Relaxed structures: amorphous In53Ga36Zn11 oxide

A learned potential made each cell by melting and quenching, and DFT then relaxed it at 0 K.

A cell of the glass, with its volume free (Ga15In21O58Zn4), relaxed in r2SCAN+rVV10:
98
Lattice="10.8031 0 0 0 10.8031 0 0 0 10.8031" pbc="T T T"
O 9.217 10.592 0.018
Ga 7.528 6.977 0.095
In 10.153 8.647 0.196
O 5.874 8.054 0.4
In 7.169 3.881 0.508
In 7.088 9.959 0.532
O 5.602 0.688 0.74
O 3.158 7.163 0.738
O 0.462 1.87 0.798
O 10.711 6.692 0.792
O 1.089 9.64 0.876
O 8.761 2.637 0.956
O 8.328 8.37 1.246
O 7.897 5.611 1.35
O 2.952 4.14 1.367
Ga 4.115 0.15 1.825
In 1.621 6.062 1.826
In 9.625 0.895 1.882
O 2.456 0.933 2.128
O 5.059 5.862 2.148
O 5.991 3.15 2.182
Zn 4.697 7.79 2.153
O 7.661 0.215 2.415
Ga 4.468 4.17 2.529
Zn 9.503 5.332 2.618
In 1.553 2.809 2.652
O 0.479 4.592 2.654
O 3.671 9.345 2.71
In 1.512 9.778 2.941
Zn 6.754 6.23 3.046
Ga 6.54 1.586 3.082
O 1.493 7.623 3.169
O 10.108 9.947 3.189
O 6.264 8.381 3.35
In 8.325 8.749 3.404
O 4.971 0.712 3.453
O 10.738 1.754 3.501
O 8.574 6.712 3.755
O 3.355 3.529 3.851
O 8.711 4.147 4.024
In 5.028 9.667 4.433
O 7.284 1.812 4.776
In 9.318 2.435 4.844
O 6.085 5.636 4.871
In 2.008 7.611 5.125
O 1.259 9.699 5.088
Ga 10.253 10.107 5.14
O 4.074 7.964 5.201
O 1.672 5.499 5.466
In 8.093 5.451 5.472
O 8.749 9.095 5.492
In 3.314 4.113 5.799
Ga 5.306 6.859 5.953
O 9.971 0.866 6.08
O 5.571 10.358 6.269
In 6.197 1.514 6.527
Ga 0.256 5.275 6.607
O 10.115 3.613 6.704
O 9.585 6.401 6.664
O 2.198 2.634 6.764
O 4.81 3.033 6.956
O 4.138 5.761 7.001
O 2.009 8.033 7.136
O 7.39 4.505 7.245
O 6.439 7.688 7.184
In 0.502 1.768 7.334
In 8.525 8.087 7.428
Zn 3.393 1.623 7.812
O 7.762 1.794 7.838
O 9.996 9.545 7.933
Ga 8.681 3.423 8.039
Ga 2.795 6.612 8.142
Ga 1.025 9.278 8.051
In 5.369 9.347 8.14
O 1.152 5.645 8.186
In 5.581 4.556 8.302
O 1.617 0.223 8.45
O 4.87 0.614 8.473
In 8.813 0.279 8.799
O 10.093 1.996 8.987
O 3.948 7.934 9.06
O 7.171 9.773 9.145
O 3.625 5.292 9.482
O 8.875 7.362 9.539
O 9.018 4.33 9.648
O 1.084 8.2 9.58
In 10.502 5.918 9.67
O 5.938 3.104 9.837
O 3.174 2.243 9.902
O 6.258 5.804 9.946
Ga 4.997 1.552 10.045
Ga 2.641 3.981 10.35
O 0.83 4.229 10.388
Ga 4.684 6.723 10.411
In 1.797 0.68 10.646
Ga 10.182 3.035 10.594
Ga 2.538 8.675 10.667
O 3.503 10.245 10.774

A cell of the glass, with its volume free (Ga14In22O59Zn5), relaxed in r2SCAN+rVV10:
100
Lattice="10.8474 0 0 0 10.8474 0 0 0 10.8474" pbc="T T T"
O 0.565 7.419 0.133
In 5.451 1.793 0.204
In 0.281 0.667 0.348
O 7.409 2.59 0.304
O 8.018 7.651 0.277
Zn 9.287 9.131 0.435
Ga 3.559 10.095 0.473
O 9.834 5.135 0.649
In 2.686 3.443 0.922
Ga 6.519 9.254 0.906
O 3.161 8.359 0.967
O 5.255 10.637 0.99
O 2.145 0.082 1.291
Ga 0.568 5.784 1.339
In 5.318 6.046 1.379
Ga 8.49 6.207 1.351
O 10.602 9.828 1.583
O 4.022 2.057 1.816
Ga 8.211 2.776 1.948
O 7.065 5.145 1.916
O 9.818 1.652 1.953
O 7.891 9.826 2.01
O 5.773 7.975 2.105
O 3.97 4.741 2.212
In 1.493 8.907 2.281
O 1.266 4.18 2.52
O 1.151 6.874 2.724
Zn 2.973 0.696 2.999
O 6.924 2.019 3.087
O 8.722 7.029 3.096
O 9.05 3.905 3.2
In 9.458 10.725 3.187
In 4.978 3.09 3.346
In 10.817 2.83 3.535
Ga 4.557 8.384 3.504
Zn 7.446 8.524 3.494
O 3.21 9.582 3.459
In 2.487 5.614 3.715
O 1.366 1.232 4.122
O 0.381 9.49 4.078
In 7.993 5.358 4.197
O 4.222 6.719 4.189
O 4.052 1.526 4.506
O 9.33 1.455 4.719
O 6.28 3.961 4.668
O 5.835 9.101 4.658
O 8.665 9.436 4.794
Ga 7.526 2.333 4.889
O 3.349 4.199 5.004
In 10.283 7.961 5.167
O 0.524 3.574 5.534
O 1.585 6.851 5.536
Ga 0.986 10.568 5.483
In 4.874 0.014 5.571
In 2.401 2.443 5.668
O 9.733 6.057 5.731
O 6.809 0.84 5.82
In 5.019 5.304 5.778
O 6.963 6.299 5.79
O 8.364 3.531 6.185
O 2.67 10.06 6.23
Ga 8.023 10.346 6.299
Zn 6.116 8.061 6.403
In 9.995 2.271 6.68
In 0.82 5.309 6.677
In 2.857 8.05 6.726
O 10.843 9.371 6.724
O 0.924 1.146 6.775
O 4.564 6.973 7.103
In 8.384 5.341 7.245
O 5.01 9.674 7.224
O 3.57 1.832 7.355
O 7.604 8.873 7.367
O 9.01 0.509 7.544
O 5.064 4.34 7.664
In 2.403 0.305 8.143
O 1.903 4.097 8.072
Ga 3.667 3.402 8.382
O 10.378 5.685 8.396
Ga 10.198 10.139 8.395
O 1.817 7.458 8.47
O 9.591 3.017 8.665
Zn 5.402 5.931 8.68
O 7.327 6.253 8.726
Ga 5.513 10.313 8.83
Ga 7.741 8.008 9.106
O 9.58 8.489 9.103
O 6.236 1.108 9.171
Ga 0.087 7.278 9.213
O 0.901 10.503 9.343
In 8.224 1.628 9.415
O 3.771 10.422 9.53
In 0.276 4.048 9.653
O 6.405 9.077 9.879
O 4.045 3.08 10.149
O 9.307 0.037 10.18
O 4.632 6.356 10.335
In 2.692 7.021 10.322
O 1.094 2.494 10.732
O 1.797 5.156 10.843

A cell of the glass, with its volume free (Ga15In21O58Zn4), relaxed in r2SCAN+rVV10:
98
Lattice="10.7925 0 0 0 10.7925 0 0 0 10.7925" pbc="T T T"
O 5.625 9.585 0.086
O 10.651 1.462 0.312
O 4.184 1.26 0.519
O 6.852 2.514 0.564
O 9.565 6.737 0.689
In 6.911 0.378 0.817
In 2.116 1.296 0.835
O 9.843 3.962 0.816
O 2.621 7.88 0.854
O 4.204 4.122 0.988
Zn 7.748 4.103 1.022
O 5.652 6.791 1.192
In 3.665 6.119 1.373
In 8.825 8.413 1.539
Ga 5.456 8.578 1.616
Ga 10.339 2.469 1.835
O 10.332 9.775 1.835
In 5.092 2.549 2.019
Ga 9.85 5.457 1.976
Ga 2.511 8.876 2.418
O 7.071 9.127 2.36
O 2.438 10.715 2.438
O 1.277 2.571 2.493
O 8.043 5.213 2.539
O 6.293 0.941 2.691
O 4.263 8.418 3.013
O 9.322 2.326 3.34
O 0.278 5.557 3.268
O 3.401 5.728 3.372
O 3.711 2.464 3.64
In 2.002 4.276 3.572
O 1.334 8.43 3.733
O 8.981 7.89 3.757
In 10.458 9.75 3.998
O 6.342 3.287 4.177
Ga 7.468 4.774 4.226
Ga 7.482 9.017 4.177
In 2.459 0.84 4.276
In 7.49 1.473 4.358
Zn 4.658 6.948 4.395
O 8.513 10.466 4.607
O 0.489 0.709 4.901
Ga 10.451 2.384 4.865
In 10.022 6.543 5.043
O 9.007 4.72 5.242
O 6.322 5.947 5.176
Ga 4.705 2.484 5.252
O 1.069 3.534 5.273
O 6.073 8.72 5.268
O 5.782 1.035 5.702
In 1.988 8.096 5.699
O 2.823 10.038 5.825
O 10.725 8.787 5.948
O 8.983 2.127 5.99
O 4.126 4.069 6.031
O 0.983 6.269 6.069
O 3.795 7.165 6.106
O 3.053 1.776 6.16
Ga 5.72 4.767 6.545
In 4.82 10.165 6.567
Ga 2.255 3.4 6.776
O 8.78 7.084 6.921
In 6.78 7.598 6.914
Zn 8.916 3.942 7.049
O 6.992 3.712 7.265
In 1.798 0.416 7.494
In 9.013 0.783 7.523
Ga 9.752 8.71 7.513
O 8.145 9.721 7.72
O 0.997 2.34 7.801
Ga 3.654 6.425 7.836
O 5.516 6.074 7.863
O 2.492 4.83 8.013
O 5.569 8.904 8.015
In 0.846 6.237 8.109
O 10.68 10.465 8.209
O 3.659 0.036 8.347
O 2.387 7.726 8.315
O 10.123 4.829 8.529
O 8.908 2.375 8.824
O 4.701 2.909 9.03
O 10.44 7.786 9.012
In 6.873 2.904 9.201
O 6.439 0.698 9.297
Ga 6.875 9.511 9.271
O 7.349 7.635 9.43
Ga 4.584 1.054 9.523
In 8.951 6.325 9.493
In 0.009 3.04 9.572
O 3.831 5.875 9.89
Zn 2.535 8.746 9.912
Ga 3.5 3.974 9.973
O 7.422 4.877 10.026
In 5.89 6.289 9.997
O 1.738 10.415 10.312
O 1.928 3.143 10.429
In 10.484 10.245 10.471
O 8.381 9.927 10.649

A cell of the glass, with its volume free (Ga14In22O59Zn5), relaxed in r2SCAN+rVV10:
100
Lattice="10.8001 0 0 0 10.8001 0 0 0 10.8001" pbc="T T T"
O 9.568 1.664 0.045
O 4.09 10.624 0.021
In 9.521 3.828 0.08
O 7.419 3.978 0.098
O 7.359 7.547 0.143
In 2.279 9.424 0.082
O 6.716 1.217 0.236
O 3.569 7.713 0.341
In 9.469 7.918 0.272
O 5.272 5.518 0.477
In 0.973 1.812 0.793
In 5.631 8.83 0.784
Ga 8.321 0.398 0.877
Ga 5.009 1.071 1.027
O 2.49 5.252 0.989
O 4.58 2.827 1.127
O 0.225 3.651 1.521
O 7.137 9.91 1.691
Ga 3.907 6.492 1.788
In 6.159 4.049 1.865
O 1.897 9.509 2.086
O 9.92 7.977 2.281
Ga 1.258 4.971 2.424
O 2.072 1.493 2.549
O 5.146 7.789 2.488
O 9.239 0.44 2.557
O 7.653 5.582 2.58
O 4.6 0.325 2.731
O 4.76 5.194 3.068
O 2.34 6.649 3.115
Ga 2.827 10.665 3.147
Ga 9.073 6.588 3.217
O 6.58 2.564 3.271
In 0.963 8.244 3.408
O 10.524 5.487 3.452
In 8.008 9.8 3.545
In 6.272 6.642 3.87
O 1.94 4.226 4.079
Zn 9.86 1.242 4.202
Ga 5.406 1.313 4.168
Ga 2.119 2.412 4.172
O 8.044 7.79 4.333
In 3.61 5.504 4.714
O 2.125 9.726 4.684
O 6.345 10.548 4.739
Ga 7.321 3.395 4.792
O 3.719 1.829 4.925
O 0.786 1.51 5.005
O 10.75 7.614 5.11
O 8.924 2.638 5.214
O 6.849 5.084 5.301
O 4.866 7.281 5.345
O 9.087 10.473 5.308
In 0.445 5.524 5.427
O 6.199 2.241 5.806
Zn 3.11 8.3 5.796
Zn 5.672 8.999 5.857
O 2.289 6.518 6.049
In 9.331 8.574 6.243
In 1.507 0.195 6.437
In 7.343 0.49 6.535
O 4.209 4.578 6.517
O 4.049 9.733 6.606
O 9.734 5.109 6.697
O 7.33 9.13 6.947
In 4.369 2.393 6.97
O 1.698 3.863 7.017
In 9.454 3.014 7.224
In 6.162 4.953 7.293
Ga 2.607 5.364 7.519
O 0.209 9.612 7.485
O 0.188 1.539 7.679
O 2.801 1.234 7.784
O 5.701 0.897 7.988
O 7.711 3.837 8.084
O 8.417 1.22 8.151
O 9.363 7.58 8.171
Ga 1.42 2.694 8.437
O 0.995 6.353 8.386
Ga 9.994 5.711 8.468
Ga 0.893 8.223 8.493
In 4.175 10.414 8.584
O 6.375 6.421 8.722
O 5.066 3.442 8.767
O 2.683 8.78 8.796
In 7.459 8.367 8.87
O 10.489 3.845 8.997
In 10.084 0.294 9.125
O 3.399 5.733 9.115
In 6.826 2.306 9.254
Zn 4.408 7.351 9.292
O 5.529 8.934 9.416
O 2.138 2.854 10.102
O 8.818 9.789 10.218
O 1.017 0.174 10.33
O 9.268 5.886 10.259
In 3.846 4.04 10.408
Ga 6.997 5.774 10.418
Zn 1.884 6.41 10.351
O 0.657 8.004 10.405

A cell of the glass, with its volume free (Ga15In21O58Zn4), relaxed in r2SCAN+rVV10:
98
Lattice="10.6828 0 0 0 10.6828 0 0 0 10.6828" pbc="T T T"
Ga 1.591 0.711 0.279
Ga 2.203 8.263 0.333
O 9.073 10.146 0.613
Ga 4.585 2.567 0.685
Ga 4.572 10.068 0.717
In 5.146 7.108 0.756
In 2.384 4.836 0.917
O 9.147 2.788 1.14
O 2.804 9.94 1.308
O 3.091 6.826 1.437
Ga 7.586 9.259 1.384
O 6.498 2.888 1.587
O 0.774 8.023 1.67
In 10.081 6.436 1.779
O 4.616 1.041 1.858
O 3.858 3.815 1.858
In 9.732 0.863 1.978
O 1.098 1.272 1.97
O 5.491 9.01 2.035
O 0.747 4.691 2.21
O 5.982 6.008 2.252
O 8.448 7.994 2.546
Zn 8.162 3.716 2.577
O 7.727 0.005 2.721
In 2.82 0.624 2.985
O 8.746 5.423 3.005
In 6.213 1.401 3.215
In 2.026 7.682 3.31
Ga 7.342 6.572 3.394
In 4.652 4.926 3.488
Ga 1.016 4.551 4.012
O 10.261 0.157 4.056
O 7.859 2.526 4.087
In 4.976 8.755 4.136
O 0.592 6.408 4.203
O 3.863 6.991 4.22
In 8.667 9.334 4.231
O 2.581 9.514 4.165
O 5.16 2.96 4.44
O 5.227 0.055 4.56
O 2.799 4.62 4.618
O 2.463 1.605 4.738
O 6.453 5.346 4.744
O 6.896 7.955 4.687
O 0.08 3.462 5.19
In 9.335 1.671 5.294
In 1.461 0.004 5.59
In 6.715 3.497 5.734
In 3.579 2.995 5.835
O 9.495 8.366 5.902
O 8.056 10.59 5.856
In 10.531 6.586 6.147
Zn 6.105 0.202 6.208
In 3.256 6.427 6.234
O 1.626 7.784 6.444
In 6.811 6.534 6.46
O 8.853 5.516 6.647
O 0.104 1.191 6.755
O 8.138 2.522 6.89
O 4.937 7.602 6.903
Ga 0.723 3.265 6.953
O 4.218 4.742 6.988
O 1.226 5.191 7.173
Ga 8.41 9.207 7.236
O 5.168 1.676 7.293
O 2.574 10.358 7.39
O 2.37 2.675 7.48
O 6.648 4.617 7.595
Ga 8.502 4.166 7.9
O 6.681 10.106 7.934
O 7.605 7.679 8.003
In 1.31 8.922 8.155
O 10.149 3.306 8.328
O 9.836 9.629 8.39
In 3.381 1.215 8.529
In 9.663 1.059 8.557
Ga 5.038 4.712 8.744
In 5.633 8.415 8.74
Ga 6.281 1.115 8.752
Ga 1.743 5.511 8.91
O 1.653 7.292 9.409
O 7.852 1.57 9.538
O 5.84 6.198 9.633
O 3.356 4.962 9.653
O 4.992 0.349 9.842
O 5.574 3.112 9.804
O 8.415 4.389 9.846
Zn 7.809 6.619 9.79
O 0.169 1.631 10.133
O 1.206 9.741 10.1
O 4.072 8.548 10.209
Ga 10.216 3.422 10.322
O 0.749 4.767 10.295
Zn 10.014 8.82 10.346
O 2.948 1.934 10.454
O 9.483 7.007 10.557
O 6.833 8.383 10.618
Ga 7.403 3.027 10.652

A cell of the glass, with its volume free (Ga14In22O59Zn5), relaxed in r2SCAN+rVV10:
100
Lattice="10.8951 0 0 0 10.8951 0 0 0 10.8951" pbc="T T T"
Zn 8.172 2.388 0.09
O 7.658 6.211 0.104
O 10.55 6.708 0.248
Ga 2.367 5.233 0.373
O 9.237 4.05 0.506
In 8.85 8.023 0.5
O 3.975 1.468 0.682
O 9.714 1.18 0.957
In 5.251 3.133 1.016
Zn 6.651 10.846 1.168
O 1.659 8.732 1.385
O 6.979 1.854 1.605
O 1.48 2.891 1.682
Zn 10.477 2.932 1.711
Ga 8.213 5.281 1.683
O 5.411 7.36 1.652
O 8.032 9.593 1.676
Zn 2.053 1.053 1.812
In 3.706 8.743 1.817
O 1.739 5.539 2.08
O 6.641 4.475 2.208
O 8.623 6.936 2.509
O 4.186 3.729 2.683
In 0.857 7.318 2.688
O 5.51 9.851 2.661
O 3.044 10.712 2.815
In 9.475 10.658 2.779
O 9.275 3.973 3.004
In 6.945 8.234 3.1
O 0.462 0.691 3.327
In 2.27 3.933 3.368
O 10.66 9.003 3.449
In 7.423 2.808 3.474
In 5.175 5.309 3.622
Ga 4.591 0.152 3.77
O 2.574 8.065 3.849
O 8.733 1.269 4.233
In 1.628 9.974 4.321
O 5.895 1.289 4.402
Ga 10.143 4.785 4.449
O 8.123 9.442 4.415
O 0.065 6.427 4.47
O 6.309 6.786 4.574
O 0.667 3.604 4.696
O 3.288 5.325 4.725
O 6.313 3.989 4.897
In 10.731 1.728 5.041
In 9.706 8.14 5.138
O 3.706 10.439 5.294
O 3.515 2.411 5.468
In 7.357 0.129 5.587
In 2.138 6.911 5.648
O 8.798 4.839 5.658
Ga 5.373 2.706 5.828
Ga 7.325 5.979 5.933
O 0.728 8.557 5.991
O 1.113 0.383 6.077
Zn 3.15 4.198 6.38
O 8.34 7.47 6.571
Ga 4.279 9.315 6.603
O 6.781 1.872 6.822
O 9.808 2.306 6.789
O 3.743 7.592 6.904
O 6.035 9.756 6.856
In 2.874 1.185 7.045
O 1.84 5.394 7.127
O 8.712 10.367 7.154
O 4.679 3.614 7.428
In 8.463 3.749 7.482
O 6.986 5.199 7.598
In 0.898 9.77 7.661
O 3.043 10.037 7.869
Ga 9.38 0.976 7.98
In 7.514 8.784 7.954
O 1.753 2.66 8.145
Ga 0.891 4.282 8.183
O 10.017 4.782 8.485
O 10.793 0.273 8.837
In 6.165 1.728 8.797
O 4.049 1.334 8.874
In 5.358 4.835 8.923
O 1.225 8.187 8.883
In 3.345 7.919 9.005
O 8.361 2.079 9.053
O 5.126 6.809 9.355
O 7.324 8.557 9.951
In 2.51 2.458 10.142
O 6.338 3.394 10.098
O 1.079 4.368 10.144
O 6.179 0.212 10.204
Ga 4.299 0.105 10.311
Ga 10.215 5.118 10.288
O 3.758 4.186 10.583
O 2.562 6.899 10.648
O 4.038 9.238 10.62
Ga 10.794 0.181 10.691
Ga 0.961 8.055 10.691
O 1.645 0.658 10.824
Ga 6.136 7.297 10.795
O 10.384 9.314 10.88
